Relaxed structures from a DFT study of the recoil ejection of Cl from the surface of initially bare TiN(100), then modified (added Cl: 1.4 per nm²)

They can include metastable forms, forms that only their symmetry keeps from distorting, and reference structures, such as a clean host or a free molecule. Many lattices were held, and may come from another functional. Learned potentials proposed many of the starting structures, and made any amorphous part.

A slab (1 Cl, 32 N and 32 Ti atoms), relaxed in r2SCAN with the first 32 atoms held:
65
Lattice="8.4487 0 0 0 8.4487 0 0 0 22.8" pbc="T T F"
N 0 0 2
Ti 2.112 0 2
N 4.224 0 2
Ti 6.337 0 2
Ti 0 2.112 2
N 2.112 2.112 2
Ti 4.224 2.112 2
N 6.337 2.112 2
N 0 4.224 2
Ti 2.112 4.224 2
N 4.224 4.224 2
Ti 6.337 4.224 2
Ti 0 6.337 2
N 2.112 6.337 2
Ti 4.224 6.337 2
N 6.337 6.337 2
Ti 0 0 4.112
N 2.112 0 4.112
Ti 4.224 0 4.112
N 6.337 0 4.112
N 0 2.112 4.112
Ti 2.112 2.112 4.112
N 4.224 2.112 4.112
Ti 6.337 2.112 4.112
Ti 0 4.224 4.112
N 2.112 4.224 4.112
Ti 4.224 4.224 4.112
N 6.337 4.224 4.112
N 0 6.337 4.112
Ti 2.112 6.337 4.112
N 4.224 6.337 4.112
Ti 6.337 6.337 4.112
N 0 0 6.267
Ti 2.124 0 6.298
N 4.224 0 6.262
Ti 6.325 0 6.298
Ti 0 2.145 6.272
N 2.113 2.111 6.261
Ti 4.224 2.101 6.298
N 6.336 2.111 6.261
N 0 4.224 6.283
Ti 2.079 4.224 6.272
N 4.224 4.224 6.267
Ti 6.369 4.224 6.272
Ti 0 6.304 6.272
N 2.113 6.337 6.261
Ti 4.224 6.348 6.298
N 6.336 6.337 6.261
Ti 0 0 8.289
Ti 4.224 0 8.315
Ti 2.107 2.117 8.305
Ti 6.341 2.117 8.305
Ti 4.224 4.224 8.289
Ti 2.107 6.332 8.305
Ti 6.341 6.332 8.305
N 0 2.099 8.397
N 2.125 4.224 8.397
N 6.323 4.224 8.397
N 0 6.35 8.397
N 2.106 0 8.455
N 6.342 0 8.455
N 4.224 2.118 8.455
Ti 0 4.224 8.533
N 4.224 6.331 8.455
Cl 8.447 4.224 10.884
